Relaxed surfaces of Zr3O (R-3c)

Miller indices refer to the conventional cell with roughly a = 5.6 Å, c = 15.6 Å. A slab's termination, or an adsorbate's site, needn't be the most stable one. Unless it was free, the lattice is the bulk crystal's, which may come from another functional.

A (0001) slab (4 O and 12 Zr atoms), relaxed in RPBE with the first 11 atoms held:
16
Lattice="5.6975 0 0 -2.8487 4.9341 0 0 0 24.181" pbc="T T F"
Zr -0.954 1.667 6.349
Zr 1.882 3.274 6.349
Zr -0.928 4.927 6.349
O 0 3.289 7.617
Zr 0.906 1.645 8.873
Zr -1.877 3.328 8.873
Zr 0.972 4.896 8.873
O 0 0 10.185
Zr 1.877 0.038 11.496
Zr 4.726 1.607 11.496
Zr 1.943 3.289 11.496
O 2.849 1.645 12.76
Zr 0.953 1.726 14.055
Zr -1.831 3.246 14.055
Zr 0.878 4.896 14.055
O 0 3.289 15.072

A (0001) slab with CO added as an adsorbate (1 C, 5 O and 12 Zr atoms), relaxed in RPBE with the first 9 atoms held:
18
Lattice="5.6975 0 0 -2.8487 4.9341 0 0 0 24.181" pbc="T T F"
O 0 3.289 6.594
Zr 0.949 1.725 7.614
Zr -1.829 3.25 7.614
Zr 0.881 4.893 7.614
O 2.849 1.645 8.873
Zr 1.877 0.038 10.185
Zr 4.726 1.607 10.185
Zr 1.943 3.289 10.185
O 0 0 11.496
Zr -1.886 3.306 12.796
Zr 0.968 4.923 12.793
Zr 0.846 1.637 12.864
O -0.046 3.297 14.119
Zr 1.976 0.064 15.359
Zr 1.885 3.38 15.359
Zr -0.903 1.813 15.729
C -1.907 3.437 16.618
O -2.589 4.654 16.756

A (0001) slab with CO added as an adsorbate (1 C, 5 O and 12 Zr atoms), relaxed in RPBE with the first 9 atoms held:
18
Lattice="5.6975 0 0 -2.8487 4.9341 0 0 0 24.181" pbc="T T F"
O 0 3.289 6.594
Zr 0.949 1.725 7.614
Zr -1.829 3.25 7.614
Zr 0.881 4.893 7.614
O 2.849 1.645 8.873
Zr 1.877 0.038 10.185
Zr 4.726 1.607 10.185
Zr 1.943 3.289 10.185
O 0 0 11.496
Zr -1.884 3.323 12.839
Zr 0.976 4.915 12.812
Zr 0.863 1.667 12.851
O -0.021 3.297 14.113
Zr 1.948 0.096 15.347
Zr 1.9 3.382 15.373
Zr 4.672 1.765 15.69
C 2.797 1.745 16.634
O 1.41 1.727 16.822

A (11-23) slab (12 O and 36 Zr atoms), relaxed in RPBE:
48
Lattice="9.8683 0 0 -3.2894 11.9397 0 0 0 22.5104" pbc="T T F"
O 6.61 5.075 7.798
O 0.142 2.707 8.517
Zr 6.792 7.016 8.532
O -1.567 8.716 8.553
Zr 5.068 1.056 8.689
Zr 8.389 1.087 8.684
Zr 1.745 1.164 8.685
Zr 0.048 7.135 8.686
Zr 8.284 4.237 8.784
Zr 3.371 7.047 8.756
Zr 1.572 4.353 9.034
Zr 5.028 4.373 8.983
Zr 3.275 10.319 9.015
Zr -0.058 10.324 9.055
Zr 6.659 10.324 9.057
O 3.331 0.39 10.032
O 1.628 6.351 10.017
Zr 3.393 2.42 11.021
Zr 6.671 2.55 10.984
Zr -1.671 8.444 11.033
Zr 1.687 8.415 11.024
Zr 4.922 8.466 11.031
Zr 0.082 2.49 11.066
O 4.934 4.078 11.255
O 3.289 10.048 11.255
Zr -0.082 5.666 11.444
Zr 3.198 5.606 11.527
Zr 6.475 5.736 11.489
Zr 1.657 11.63 11.479
Zr -1.618 11.652 11.478
Zr 4.892 11.681 11.486
O 8.24 1.805 12.494
O 6.537 7.767 12.479
Zr 4.84 3.784 13.527
Zr 8.296 3.803 13.476
Zr -0.08 9.772 13.453
Zr 3.304 9.777 13.496
Zr 6.637 9.772 13.455
Zr 1.585 3.919 13.726
Zr -0.048 1.021 13.824
Zr 6.497 1.11 13.754
Zr -1.745 6.992 13.826
Zr 1.479 7.069 13.826
Zr 4.8 7.1 13.822
Zr 3.076 1.141 13.978
O -0.142 5.45 13.993
O -1.722 11.38 13.958
O 3.258 3.081 14.712

A (11-23) slab with H added as an adsorbate (1 H, 12 O and 36 Zr atoms), relaxed in RPBE with the first 31 atoms held:
49
Lattice="9.8683 0 0 -3.2894 11.9397 0 0 0 22.5104" pbc="T T F"
O 6.61 5.075 6.548
O 0.142 2.707 7.267
Zr 6.792 7.016 7.282
O -1.567 8.716 7.303
Zr 5.068 1.056 7.439
Zr 8.389 1.087 7.434
Zr 1.745 1.164 7.435
Zr 0.048 7.135 7.436
Zr 8.284 4.237 7.534
Zr 3.371 7.047 7.506
Zr 5.028 4.373 7.733
Zr 1.572 4.353 7.784
Zr -0.058 10.324 7.805
Zr 3.275 10.319 7.765
Zr 6.659 10.324 7.807
O 3.331 0.39 8.782
O 1.628 6.351 8.767
Zr 6.671 2.55 9.734
Zr 3.393 2.42 9.771
Zr 0.082 2.49 9.816
Zr -1.671 8.444 9.783
Zr 1.687 8.415 9.774
Zr 4.922 8.466 9.781
O 4.934 4.078 10.005
O 3.289 10.048 10.005
Zr -0.082 5.666 10.194
Zr 6.475 5.736 10.239
Zr 1.657 11.63 10.229
Zr -1.618 11.652 10.228
Zr 4.892 11.681 10.236
Zr 3.198 5.606 10.277
O 8.242 1.801 11.25
O 6.531 7.758 11.24
Zr 8.298 3.808 12.219
Zr -0.091 9.755 12.181
Zr 3.275 9.772 12.23
Zr 6.638 9.779 12.201
Zr 4.84 3.791 12.277
Zr 6.501 1.103 12.513
Zr 1.594 3.915 12.482
Zr -0.036 1.025 12.573
Zr -1.746 7.007 12.589
Zr 1.494 7.041 12.622
Zr 4.821 7.101 12.567
Zr 3.09 1.133 12.733
O -0.137 5.472 12.724
O -1.711 11.376 12.703
O 3.264 3.076 13.464
H 3.151 8.02 13.514

A (11-23) slab with H added as an adsorbate (1 H, 12 O and 36 Zr atoms), relaxed in RPBE with the first 31 atoms held:
49
Lattice="9.8683 0 0 -3.2894 11.9397 0 0 0 22.5104" pbc="T T F"
O 6.61 5.075 6.548
O 0.142 2.707 7.267
Zr 6.792 7.016 7.282
O -1.567 8.716 7.303
Zr 5.068 1.056 7.439
Zr 8.389 1.087 7.434
Zr 1.745 1.164 7.435
Zr 0.048 7.135 7.436
Zr 8.284 4.237 7.534
Zr 3.371 7.047 7.506
Zr 5.028 4.373 7.733
Zr 1.572 4.353 7.784
Zr -0.058 10.324 7.805
Zr 3.275 10.319 7.765
Zr 6.659 10.324 7.807
O 3.331 0.39 8.782
O 1.628 6.351 8.767
Zr 6.671 2.55 9.734
Zr 3.393 2.42 9.771
Zr 0.082 2.49 9.816
Zr -1.671 8.444 9.783
Zr 1.687 8.415 9.774
Zr 4.922 8.466 9.781
O 4.934 4.078 10.005
O 3.289 10.048 10.005
Zr -0.082 5.666 10.194
Zr 6.475 5.736 10.239
Zr 1.657 11.63 10.229
Zr -1.618 11.652 10.228
Zr 4.892 11.681 10.236
Zr 3.198 5.606 10.277
O 8.237 1.804 11.243
O 6.54 7.777 11.199
Zr 8.291 3.798 12.225
Zr -0.055 9.776 12.194
Zr 3.277 9.757 12.244
Zr 6.643 9.752 12.226
Zr 4.843 3.801 12.279
Zr 6.501 1.103 12.508
Zr 1.587 3.935 12.472
Zr -0.056 1.002 12.571
Zr -1.765 6.973 12.606
Zr 1.47 7.077 12.587
Zr 4.824 7.113 12.594
Zr 3.067 1.139 12.72
O -0.15 5.462 12.732
O -1.728 11.373 12.702
O 3.255 3.083 13.448
H 6.504 7.954 13.646

A (11-23) slab with OH added as an adsorbate (1 H, 13 O and 36 Zr atoms), relaxed in RPBE with the first 31 atoms held:
50
Lattice="9.8683 0 0 -3.2894 11.9397 0 0 0 22.5104" pbc="T T F"
O 6.61 5.075 6.548
O 0.142 2.707 7.267
Zr 6.792 7.016 7.282
O -1.567 8.716 7.303
Zr 5.068 1.056 7.439
Zr 8.389 1.087 7.434
Zr 1.745 1.164 7.435
Zr 0.048 7.135 7.436
Zr 8.284 4.237 7.534
Zr 3.371 7.047 7.506
Zr 5.028 4.373 7.733
Zr 1.572 4.353 7.784
Zr -0.058 10.324 7.805
Zr 3.275 10.319 7.765
Zr 6.659 10.324 7.807
O 3.331 0.39 8.782
O 1.628 6.351 8.767
Zr 6.671 2.55 9.734
Zr 3.393 2.42 9.771
Zr 0.082 2.49 9.816
Zr -1.671 8.444 9.783
Zr 1.687 8.415 9.774
Zr 4.922 8.466 9.781
O 4.934 4.078 10.005
O 3.289 10.048 10.005
Zr -0.082 5.666 10.194
Zr 6.475 5.736 10.239
Zr 1.657 11.63 10.229
Zr -1.618 11.652 10.228
Zr 4.892 11.681 10.236
Zr 3.198 5.606 10.277
O 6.54 7.758 11.228
O 8.239 1.795 11.251
Zr 8.291 3.801 12.218
Zr -0.106 9.751 12.16
Zr 3.296 9.79 12.211
Zr 6.636 9.775 12.192
Zr 4.844 3.784 12.273
Zr 6.494 1.09 12.513
Zr 1.585 3.889 12.469
Zr -0.036 1.018 12.572
Zr -1.738 7.003 12.589
Zr 1.493 6.989 12.638
Zr 4.875 7.081 12.593
Zr 3.095 1.126 12.742
O -0.14 5.457 12.716
O -1.708 11.37 12.699
O 3.264 3.076 13.465
O 3.171 7.916 13.764
H 3.19 8.152 14.708

A (11-23) slab with OH added as an adsorbate (1 H, 13 O and 36 Zr atoms), relaxed in RPBE with the first 31 atoms held:
50
Lattice="9.8683 0 0 -3.2894 11.9397 0 0 0 22.5104" pbc="T T F"
O 6.61 5.075 6.548
O 0.142 2.707 7.267
Zr 6.792 7.016 7.282
O -1.567 8.716 7.303
Zr 5.068 1.056 7.439
Zr 8.389 1.087 7.434
Zr 1.745 1.164 7.435
Zr 0.048 7.135 7.436
Zr 8.284 4.237 7.534
Zr 3.371 7.047 7.506
Zr 5.028 4.373 7.733
Zr 1.572 4.353 7.784
Zr -0.058 10.324 7.805
Zr 3.275 10.319 7.765
Zr 6.659 10.324 7.807
O 3.331 0.39 8.782
O 1.628 6.351 8.767
Zr 6.671 2.55 9.734
Zr 3.393 2.42 9.771
Zr 0.082 2.49 9.816
Zr -1.671 8.444 9.783
Zr 1.687 8.415 9.774
Zr 4.922 8.466 9.781
O 4.934 4.078 10.005
O 3.289 10.048 10.005
Zr -0.082 5.666 10.194
Zr 6.475 5.736 10.239
Zr 1.657 11.63 10.229
Zr -1.618 11.652 10.228
Zr 4.892 11.681 10.236
Zr 3.198 5.606 10.277
O 8.239 1.797 11.242
O 6.539 7.771 11.239
Zr 8.294 3.786 12.215
Zr -0.035 9.765 12.153
Zr 3.22 9.776 12.233
Zr 6.664 9.773 12.22
Zr 4.831 3.8 12.272
Zr 6.501 1.097 12.511
Zr 1.59 3.924 12.458
Zr -0.055 0.996 12.575
Zr -1.727 6.95 12.625
Zr 1.478 7.071 12.614
Zr 4.741 7.078 12.566
Zr 3.077 1.119 12.722
O -0.146 5.449 12.722
O -1.721 11.369 12.706
O 3.252 3.063 13.441
O 6.466 7.916 13.798
H 6.415 8.027 14.76

A (11-23) slab (16 O and 48 Zr atoms), relaxed in RPBE:
64
Lattice="9.8683 0 0 -3.2894 11.9397 0 0 0 25.0139" pbc="T T F"
O 6.604 5.094 7.756
O 0.077 2.707 8.548
Zr 6.741 7.034 8.524
Zr 4.975 1.087 8.649
O -1.605 8.72 8.581
Zr 8.287 1.094 8.68
Zr 1.693 1.15 8.675
Zr 0.002 7.109 8.725
Zr 3.317 7.082 8.729
Zr 8.253 4.275 8.795
Zr 5.034 4.401 8.969
Zr -0.085 10.327 9.028
Zr 3.3 10.351 9.012
Zr 1.56 4.333 9.063
Zr 6.633 10.356 9.136
O 3.298 0.415 10.011
O 1.612 6.356 10.045
Zr -0.025 2.419 11.002
Zr 3.363 2.482 11.011
Zr 6.609 2.5 11
Zr -1.649 8.445 11.034
Zr 4.905 8.447 11.043
Zr 1.672 8.451 11.016
O 4.949 4.101 11.22
O 3.301 10.063 11.25
Zr 3.271 5.657 11.443
Zr 1.645 11.636 11.408
Zr 0 5.658 11.509
Zr 6.548 5.736 11.47
Zr -1.562 11.676 11.501
Zr 4.881 11.67 11.523
O 8.227 1.78 12.53
O 6.575 7.736 12.484
Zr 8.254 3.78 13.544
Zr 4.934 3.858 13.505
Zr 3.207 9.78 13.513
Zr 6.632 9.785 13.491
Zr 1.663 3.858 13.571
Zr 0 9.819 13.606
O -0.015 5.414 13.794
O -1.656 11.392 13.764
Zr 0.029 1.069 13.971
Zr 3.262 1.064 13.998
Zr 6.583 1.071 13.98
Zr -1.675 7.016 14.013
Zr 1.572 7.034 14.003
Zr 4.959 7.097 14.012
O 3.322 3.159 14.969
O 1.636 9.101 15.003
Zr 4.88 11.099 15.878
Zr -0.1 5.114 16.045
Zr 3.374 5.182 15.95
Zr -1.655 11.104 16.002
Zr 1.73 11.129 15.986
Zr 6.55 5.241 16.219
Zr 1.617 2.434 16.285
Zr 4.932 2.407 16.289
Zr 3.241 8.365 16.339
Zr 6.516 8.422 16.333
O 6.539 0.795 16.433
Zr -0.041 8.428 16.365
Zr 8.061 2.481 16.489
O 4.857 6.808 16.466
O 8.198 4.422 17.258

A (11-23) slab with CO added as an adsorbate (1 C, 17 O and 48 Zr atoms), relaxed in RPBE with the first 33 atoms held:
66
Lattice="9.8683 0 0 -3.2894 11.9397 0 0 0 25.0139" pbc="T T F"
O 6.604 5.094 6.506
O 0.077 2.707 7.298
Zr 6.741 7.034 7.274
O -1.605 8.72 7.331
Zr 4.975 1.087 7.399
Zr 8.287 1.094 7.43
Zr 1.693 1.15 7.425
Zr 8.253 4.275 7.545
Zr 0.002 7.109 7.475
Zr 3.317 7.082 7.479
Zr 5.034 4.401 7.719
Zr 1.56 4.333 7.813
Zr -0.085 10.327 7.778
Zr 3.3 10.351 7.762
Zr 6.633 10.356 7.886
O 3.298 0.415 8.761
O 1.612 6.356 8.795
Zr -0.025 2.419 9.752
Zr 3.363 2.482 9.761
Zr 6.609 2.5 9.75
Zr -1.649 8.445 9.784
Zr 4.905 8.447 9.793
Zr 1.672 8.451 9.766
O 4.949 4.101 9.97
O 3.301 10.063 10
Zr 3.271 5.657 10.193
Zr 6.548 5.736 10.22
Zr 1.645 11.636 10.158
Zr 0 5.658 10.259
Zr -1.562 11.676 10.251
Zr 4.881 11.67 10.273
O 6.575 7.736 11.234
O 8.227 1.78 11.28
Zr 4.925 3.866 12.242
Zr 6.639 9.773 12.24
Zr 1.65 3.846 12.319
Zr 8.26 3.792 12.281
Zr 3.202 9.785 12.256
Zr -0.011 9.815 12.381
O -0.015 5.412 12.532
O -1.669 11.388 12.557
Zr 3.263 1.065 12.75
Zr 6.576 1.095 12.718
Zr 1.587 7.025 12.749
Zr -0.006 1.066 12.782
Zr -1.672 7.005 12.754
Zr 4.966 7.095 12.762
O 3.311 3.18 13.732
O 1.65 9.087 13.753
Zr 3.385 5.209 14.697
Zr 1.751 11.119 14.717
Zr 4.902 11.139 14.663
Zr -0.084 5.143 14.784
Zr -1.71 11.155 14.828
Zr 4.95 2.43 15.008
Zr 6.569 5.222 14.953
Zr 6.568 8.389 15.045
Zr 1.693 2.389 15.105
Zr -0.008 8.395 15.119
Zr 3.26 8.36 15.093
C -0.117 0.841 15.241
O 6.506 0.841 15.186
O 4.886 6.807 15.216
Zr 8.125 2.396 15.259
O 8.235 4.376 15.969
O 0.996 0.726 16.225

A (11-23) slab with H added as an adsorbate (1 H, 16 O and 48 Zr atoms), relaxed in RPBE with the first 33 atoms held:
65
Lattice="9.8683 0 0 -3.2894 11.9397 0 0 0 25.0139" pbc="T T F"
O 6.604 5.094 6.506
O 0.077 2.707 7.298
Zr 6.741 7.034 7.274
O -1.605 8.72 7.331
Zr 4.975 1.087 7.399
Zr 8.287 1.094 7.43
Zr 1.693 1.15 7.425
Zr 8.253 4.275 7.545
Zr 0.002 7.109 7.475
Zr 3.317 7.082 7.479
Zr 5.034 4.401 7.719
Zr 1.56 4.333 7.813
Zr -0.085 10.327 7.778
Zr 3.3 10.351 7.762
Zr 6.633 10.356 7.886
O 3.298 0.415 8.761
O 1.612 6.356 8.795
Zr -0.025 2.419 9.752
Zr 3.363 2.482 9.761
Zr 6.609 2.5 9.75
Zr -1.649 8.445 9.784
Zr 4.905 8.447 9.793
Zr 1.672 8.451 9.766
O 4.949 4.101 9.97
O 3.301 10.063 10
Zr 3.271 5.657 10.193
Zr 6.548 5.736 10.22
Zr 1.645 11.636 10.158
Zr 0 5.658 10.259
Zr -1.562 11.676 10.251
Zr 4.881 11.67 10.273
O 6.575 7.736 11.234
O 8.227 1.78 11.28
Zr 8.258 3.778 12.297
Zr 1.663 3.857 12.323
Zr 4.936 3.863 12.255
Zr 0.002 9.818 12.337
Zr 3.196 9.776 12.263
Zr 6.635 9.779 12.251
O -0.017 5.413 12.545
O -1.653 11.398 12.514
Zr 0.034 1.067 12.716
Zr 3.268 1.066 12.743
Zr 6.592 1.07 12.731
Zr 1.576 7.023 12.744
Zr -1.675 7.013 12.768
Zr 4.953 7.097 12.756
O 3.327 3.155 13.723
O 1.629 9.09 13.757
Zr 4.871 11.08 14.613
Zr 3.377 5.185 14.693
Zr -1.662 11.102 14.731
Zr 1.727 11.134 14.727
Zr -0.099 5.121 14.796
Zr 1.624 2.426 15.038
Zr 4.946 2.409 15.035
Zr 6.557 5.237 14.975
Zr -0.036 8.431 15.091
Zr 3.24 8.375 15.095
Zr 6.507 8.393 15.134
O 6.555 0.791 15.174
Zr 8.077 2.475 15.242
O 4.858 6.826 15.203
O 8.203 4.419 16.009
H -1.709 9.362 16.036

A (11-23) slab with H added as an adsorbate (1 H, 16 O and 48 Zr atoms), relaxed in RPBE with the first 33 atoms held:
65
Lattice="9.8683 0 0 -3.2894 11.9397 0 0 0 25.0139" pbc="T T F"
O 6.604 5.094 6.506
O 0.077 2.707 7.298
Zr 6.741 7.034 7.274
O -1.605 8.72 7.331
Zr 4.975 1.087 7.399
Zr 8.287 1.094 7.43
Zr 1.693 1.15 7.425
Zr 8.253 4.275 7.545
Zr 0.002 7.109 7.475
Zr 3.317 7.082 7.479
Zr 5.034 4.401 7.719
Zr 1.56 4.333 7.813
Zr -0.085 10.327 7.778
Zr 3.3 10.351 7.762
Zr 6.633 10.356 7.886
O 3.298 0.415 8.761
O 1.612 6.356 8.795
Zr -0.025 2.419 9.752
Zr 3.363 2.482 9.761
Zr 6.609 2.5 9.75
Zr -1.649 8.445 9.784
Zr 4.905 8.447 9.793
Zr 1.672 8.451 9.766
O 4.949 4.101 9.97
O 3.301 10.063 10
Zr 3.271 5.657 10.193
Zr 6.548 5.736 10.22
Zr 1.645 11.636 10.158
Zr 0 5.658 10.259
Zr -1.562 11.676 10.251
Zr 4.881 11.67 10.273
O 6.575 7.736 11.234
O 8.227 1.78 11.28
Zr 6.631 9.791 12.233
Zr 8.258 3.776 12.288
Zr 1.668 3.852 12.317
Zr 4.936 3.855 12.252
Zr -0.003 9.811 12.337
Zr 3.183 9.787 12.27
O -0.011 5.406 12.545
O -1.663 11.388 12.526
Zr 0.031 1.07 12.727
Zr 3.277 1.053 12.742
Zr 6.589 1.065 12.73
Zr -1.68 7.006 12.768
Zr 1.564 7.028 12.762
Zr 4.957 7.096 12.755
O 3.323 3.152 13.717
O 1.63 9.105 13.771
Zr 4.859 11.09 14.608
Zr 3.374 5.173 14.696
Zr -0.102 5.081 14.79
Zr -1.579 11.054 14.759
Zr 1.703 11.119 14.801
Zr 1.623 2.414 15.028
Zr 4.934 2.393 15.03
Zr 6.549 5.233 14.966
Zr -0.02 8.421 15.136
Zr 3.259 8.359 15.087
Zr 6.529 8.411 15.072
O 6.536 0.773 15.171
Zr 8.056 2.471 15.231
O 4.857 6.802 15.217
H 0.063 10.384 15.932
O 8.193 4.409 16.008

A (11-23) slab with OH added as an adsorbate (1 H, 17 O and 48 Zr atoms), relaxed in RPBE with the first 33 atoms held:
66
Lattice="9.8683 0 0 -3.2894 11.9397 0 0 0 25.0139" pbc="T T F"
O 6.604 5.094 6.506
O 0.077 2.707 7.298
Zr 6.741 7.034 7.274
O -1.605 8.72 7.331
Zr 4.975 1.087 7.399
Zr 8.287 1.094 7.43
Zr 1.693 1.15 7.425
Zr 8.253 4.275 7.545
Zr 0.002 7.109 7.475
Zr 3.317 7.082 7.479
Zr 5.034 4.401 7.719
Zr 1.56 4.333 7.813
Zr -0.085 10.327 7.778
Zr 3.3 10.351 7.762
Zr 6.633 10.356 7.886
O 3.298 0.415 8.761
O 1.612 6.356 8.795
Zr -0.025 2.419 9.752
Zr 3.363 2.482 9.761
Zr 6.609 2.5 9.75
Zr -1.649 8.445 9.784
Zr 4.905 8.447 9.793
Zr 1.672 8.451 9.766
O 4.949 4.101 9.97
O 3.301 10.063 10
Zr 3.271 5.657 10.193
Zr 6.548 5.736 10.22
Zr 1.645 11.636 10.158
Zr 0 5.658 10.259
Zr -1.562 11.676 10.251
Zr 4.881 11.67 10.273
O 6.575 7.736 11.234
O 8.227 1.78 11.28
Zr 8.26 3.783 12.291
Zr 1.662 3.854 12.32
Zr 4.93 3.858 12.251
Zr 0.001 9.815 12.348
Zr 3.204 9.776 12.26
Zr 6.636 9.781 12.267
O -0.015 5.413 12.542
O -1.651 11.402 12.507
Zr 0.036 1.067 12.713
Zr 3.271 1.069 12.734
Zr 6.593 1.081 12.729
Zr 1.58 7.02 12.742
Zr 4.952 7.088 12.746
Zr -1.67 7.022 12.789
O 3.321 3.148 13.722
O 1.639 9.086 13.748
Zr 4.857 11.086 14.599
Zr 3.372 5.175 14.689
Zr -1.639 11.13 14.713
Zr 1.73 11.13 14.711
Zr -0.099 5.117 14.793
Zr 1.611 2.413 15.034
Zr 4.937 2.396 15.035
Zr 6.548 5.216 14.956
Zr 0.008 8.413 15.115
Zr 3.249 8.369 15.091
O 6.555 0.786 15.171
O 4.853 6.81 15.191
Zr 6.496 8.348 15.151
Zr 8.078 2.473 15.251
O 8.201 4.419 16.006
O -1.696 9.262 16.286
H -1.678 9.496 17.229

A (11-23) slab with OH added as an adsorbate (1 H, 17 O and 48 Zr atoms), relaxed in RPBE with the first 33 atoms held:
66
Lattice="9.8683 0 0 -3.2894 11.9397 0 0 0 25.0139" pbc="T T F"
O 6.604 5.094 6.506
O 0.077 2.707 7.298
Zr 6.741 7.034 7.274
O -1.605 8.72 7.331
Zr 4.975 1.087 7.399
Zr 8.287 1.094 7.43
Zr 1.693 1.15 7.425
Zr 8.253 4.275 7.545
Zr 0.002 7.109 7.475
Zr 3.317 7.082 7.479
Zr 5.034 4.401 7.719
Zr 1.56 4.333 7.813
Zr -0.085 10.327 7.778
Zr 3.3 10.351 7.762
Zr 6.633 10.356 7.886
O 3.298 0.415 8.761
O 1.612 6.356 8.795
Zr -0.025 2.419 9.752
Zr 3.363 2.482 9.761
Zr 6.609 2.5 9.75
Zr -1.649 8.445 9.784
Zr 4.905 8.447 9.793
Zr 1.672 8.451 9.766
O 4.949 4.101 9.97
O 3.301 10.063 10
Zr 3.271 5.657 10.193
Zr 6.548 5.736 10.22
Zr 1.645 11.636 10.158
Zr 0 5.658 10.259
Zr -1.562 11.676 10.251
Zr 4.881 11.67 10.273
O 6.575 7.736 11.234
O 8.227 1.78 11.28
Zr 6.635 9.783 12.235
Zr 8.267 3.777 12.298
Zr 1.654 3.875 12.346
Zr 4.929 3.861 12.285
Zr 3.214 9.78 12.265
Zr 0 9.829 12.354
O -0.013 5.423 12.543
O -1.658 11.395 12.507
Zr 0.017 1.047 12.68
Zr 6.57 1.083 12.722
Zr 4.959 7.109 12.749
Zr 3.243 1.077 12.783
Zr -1.677 7.023 12.752
Zr 1.57 7.039 12.757
O 3.299 3.166 13.739
O 1.632 9.099 13.749
Zr 4.906 11.124 14.61
Zr 3.379 5.18 14.748
Zr -1.686 11.123 14.746
Zr 1.739 11.121 14.721
Zr -0.142 5.135 14.789
Zr 6.541 5.254 14.894
Zr 1.481 2.41 15.04
Zr 4.913 2.362 15.11
Zr 3.226 8.345 15.085
Zr -0.055 8.438 15.115
Zr 6.499 8.433 15.068
O 6.522 0.815 15.16
O 4.853 6.808 15.211
Zr 8.056 2.5 15.271
O 8.155 4.441 16.001
O 3.177 3.285 16.269
H 3.123 3.386 17.232

A (11-23) slab (16 O and 48 Zr atoms), relaxed in r2SCAN:
64
Lattice="9.7968 0 0 -3.2656 11.8284 0 0 0 24.9352" pbc="T T F"
O 6.561 5.051 7.757
Zr 6.693 6.975 8.495
Zr 4.946 1.076 8.637
O 0.078 2.687 8.569
O -1.593 8.647 8.601
Zr 1.688 1.146 8.662
Zr 8.236 1.088 8.653
Zr 3.301 7.019 8.713
Zr 0.007 7.052 8.709
Zr 8.198 4.247 8.785
Zr 1.546 4.307 9.047
Zr 5 4.367 8.954
Zr -0.085 10.243 9.019
Zr 3.282 10.262 8.994
Zr 6.591 10.274 9.114
O 3.276 0.425 9.993
O 1.601 6.311 10.022
Zr -0.025 2.41 10.976
Zr 3.345 2.47 10.985
Zr 6.563 2.498 10.981
Zr -1.64 8.378 11.006
Zr 1.666 8.383 10.987
Zr 4.872 8.387 11.023
O 4.914 4.076 11.19
O 3.276 9.983 11.217
Zr 3.247 5.617 11.408
Zr 6.494 5.702 11.437
Zr 1.635 11.541 11.377
Zr 0.004 5.624 11.479
Zr -1.547 11.588 11.474
Zr 4.839 11.579 11.491
O 6.527 7.686 12.448
O 8.168 1.781 12.487
Zr 6.591 9.716 13.444
Zr 1.651 3.85 13.527
Zr 4.895 3.843 13.456
Zr 8.201 3.765 13.498
Zr 3.18 9.707 13.462
Zr -0.002 9.754 13.558
O -0.016 5.39 13.745
O -1.643 11.312 13.718
Zr 0.027 1.08 13.912
Zr 3.232 1.084 13.949
Zr 6.538 1.089 13.929
Zr -1.664 6.968 13.954
Zr 1.554 6.996 13.95
Zr 4.924 7.057 13.96
O 3.298 3.155 14.913
O 1.622 9.042 14.942
Zr 4.839 11.021 15.822
Zr 3.352 5.16 15.889
Zr -1.649 11.033 15.941
Zr 1.718 11.052 15.916
Zr -0.101 5.1 15.981
Zr 1.598 2.448 16.222
Zr 4.891 2.415 16.226
Zr 6.497 5.22 16.151
O 6.491 0.82 16.334
Zr 3.211 8.321 16.273
Zr -0.048 8.391 16.298
Zr 6.46 8.379 16.283
Zr 8.002 2.492 16.44
O 4.82 6.78 16.366
O 8.134 4.415 17.178

A (11-23) slab with CO added as an adsorbate (1 C, 17 O and 48 Zr atoms), relaxed in r2SCAN with the first 33 atoms held:
66
Lattice="9.7968 0 0 -3.2656 11.8284 0 0 0 24.9352" pbc="T T F"
O 6.561 5.051 6.507
Zr 6.693 6.975 7.245
O 0.078 2.687 7.319
Zr 1.688 1.146 7.412
Zr 4.946 1.076 7.387
Zr 8.236 1.088 7.403
O -1.593 8.647 7.351
Zr 8.198 4.247 7.535
Zr 3.301 7.019 7.463
Zr 0.007 7.052 7.459
Zr 5 4.367 7.704
Zr 3.282 10.262 7.744
Zr 1.546 4.307 7.797
Zr -0.085 10.243 7.769
Zr 6.591 10.274 7.864
O 3.276 0.425 8.743
O 1.601 6.311 8.772
Zr -0.025 2.41 9.726
Zr 3.345 2.47 9.735
Zr 6.563 2.498 9.731
Zr 1.666 8.383 9.737
Zr -1.64 8.378 9.756
Zr 4.872 8.387 9.773
O 4.914 4.076 9.94
O 3.276 9.983 9.967
Zr 1.635 11.541 10.127
Zr 0.004 5.624 10.229
Zr 3.247 5.617 10.158
Zr 6.494 5.702 10.187
Zr -1.547 11.588 10.224
Zr 4.839 11.579 10.241
O 8.168 1.781 11.237
O 6.527 7.686 11.198
Zr 8.207 3.78 12.231
Zr 4.886 3.851 12.193
Zr 3.175 9.712 12.206
Zr 6.6 9.704 12.193
Zr 1.641 3.835 12.276
Zr -0.013 9.747 12.336
O -0.014 5.384 12.483
O -1.66 11.307 12.513
Zr -0.007 1.083 12.722
Zr 3.235 1.081 12.7
Zr 6.534 1.116 12.672
Zr -1.661 6.957 12.695
Zr 1.572 6.984 12.698
Zr 4.936 7.054 12.712
O 3.288 3.176 13.672
O 1.638 9.024 13.693
Zr 3.365 5.187 14.639
Zr 1.739 11.041 14.65
Zr 4.858 11.051 14.592
Zr -0.076 5.133 14.716
Zr -1.684 11.076 14.768
Zr 4.906 2.438 14.947
Zr 6.526 5.19 14.88
Zr 3.239 8.317 15.028
Zr 6.527 8.34 14.987
O 6.461 0.864 15.086
Zr 1.693 2.392 15.05
O 4.86 6.773 15.117
Zr -0.003 8.358 15.063
C -0.111 0.861 15.162
Zr 8.061 2.401 15.197
O 8.19 4.359 15.885
O 0.988 0.744 16.139
